Relaxed surfaces of TiOI2 (Cmc21)

Miller indices refer to the conventional cell with roughly a = 14.0 Å, b = 8.0 Å, c = 5.8 Å. A slab's termination, or an adsorbate's site, needn't be the most stable one. Unless it was free, the lattice is the bulk crystal's, which may come from another functional.

A (100) slab (8 I, 4 O and 4 Ti atoms), relaxed in r2SCAN:
16
Lattice="5.8338 0 0 0 8.3479 0 0 0 26.3858" pbc="T T F"
I 1.331 2.504 7.367
I 4.248 5.844 7.367
O 2.978 0.105 9.457
Ti 1.444 1.032 9.462
Ti 4.361 7.316 9.462
O 0.061 8.243 9.457
I 1.33 2.474 11.579
I 4.247 5.874 11.579
I 4.247 1.7 14.807
I 1.33 6.648 14.807
Ti 4.361 3.142 16.924
O 0.061 4.069 16.929
O 2.978 4.279 16.929
Ti 1.444 5.206 16.924
I 4.248 1.67 19.019
I 1.331 6.678 19.019
